Relaxed structures: TiN(001) on HfC(001) (rock salt structure)

The metal film is strained to fit the substrate, and the learned potential PET-MAD placed it. DFT then relaxed the substrate's upper half and the film's two nearest planes, with the rest of the film rigid.

The substrate's slab alone (16 C and 16 Hf atoms), relaxed in r2SCAN+rVV10:
32
Lattice="6.5481 0 0 0 6.5481 0 0 0 27.1442" pbc="T T F"
C 1.637 1.637 5.5
C 4.911 1.637 5.5
C 1.637 4.911 5.5
C 4.911 4.911 5.5
Hf 0 0 5.581
Hf 3.274 0 5.581
Hf 0 3.274 5.581
Hf 3.274 3.274 5.581
C 0 0 7.819
C 3.274 0 7.819
Hf 1.637 1.637 7.819
Hf 4.911 1.637 7.819
C 0 3.274 7.819
C 3.274 3.274 7.819
Hf 1.637 4.911 7.819
Hf 4.911 4.911 7.819
Hf 0 0 10.109
Hf 3.274 0 10.109
C 1.637 1.637 10.132
C 4.911 1.637 10.132
Hf 0 3.274 10.109
Hf 3.274 3.274 10.109
C 1.637 4.911 10.132
C 4.911 4.911 10.132
C 0 0 12.435
C 3.274 0 12.435
Hf 1.637 1.637 12.36
Hf 4.911 1.637 12.36
C 0 3.274 12.435
C 3.274 3.274 12.435
Hf 1.637 4.911 12.36
Hf 4.911 4.911 12.36

The strained film alone (20 N and 20 Ti atoms), relaxed in r2SCAN+rVV10:
40
Lattice="6.5481 0 0 0 6.5481 0 0 0 27.1442" pbc="T T F"
N 1.397 0.739 14.65
N 4.016 2.048 14.65
N 0.088 3.358 14.65
N 2.707 4.668 14.65
N 5.326 5.977 14.65
Ti 3.362 0.084 14.817
Ti 5.981 1.394 14.817
Ti 2.052 2.703 14.817
Ti 4.672 4.013 14.817
Ti 0.743 5.322 14.817
N 3.362 0.084 16.832
Ti 1.397 0.739 16.835
N 5.981 1.394 16.832
Ti 4.017 2.049 16.835
N 2.052 2.703 16.831
Ti 0.088 3.358 16.835
N 4.671 4.013 16.831
Ti 2.707 4.668 16.835
N 0.743 5.323 16.832
Ti 5.326 5.978 16.835
Ti 3.361 0.084 18.976
N 1.397 0.738 18.976
Ti 5.98 1.393 18.976
N 4.016 2.048 18.976
Ti 2.051 2.703 18.976
N 0.087 3.358 18.976
Ti 4.671 4.012 18.976
N 2.706 4.667 18.976
Ti 0.742 5.322 18.976
N 5.325 5.977 18.976
N 3.361 0.084 21.088
Ti 1.397 0.738 21.088
N 5.98 1.393 21.088
Ti 4.016 2.048 21.088
N 2.051 2.703 21.088
Ti 0.087 3.358 21.088
N 4.671 4.012 21.088
Ti 2.706 4.667 21.088
N 0.742 5.322 21.088
Ti 5.325 5.977 21.088
